Relaxed crystal structures

PrNi4As2 (P42/mnm), relaxed in r2SCAN:
{"group": "P4_2/mnm", "cell": {"a": 7.382, "c": 3.748}, "sites": [["Pr", "2a", 0, 0, 0], ["Ni", "8i", 0.1508, 0.586, 0], ["As", "4f", 0.2795, 0.2795, 0]]}

UNi4P2 (P42/mnm), relaxed in r2SCAN:
{"group": "P4_2/mnm", "cell": {"a": 7.042, "c": 3.628}, "sites": [["U", "2a", 0, 0, 0], ["Ni", "8i", 0.1603, 0.588, 0], ["P", "4f", 0.2799, 0.2799, 0]]}

SmNi4P2 (P42/mnm), relaxed in r2SCAN:
{"group": "P4_2/mnm", "cell": {"a": 7.136, "c": 3.585}, "sites": [["Sm", "2a", 0, 0, 0], ["Ni", "8i", 0.1611, 0.5851, 0], ["P", "4f", 0.2788, 0.2788, 0]]}
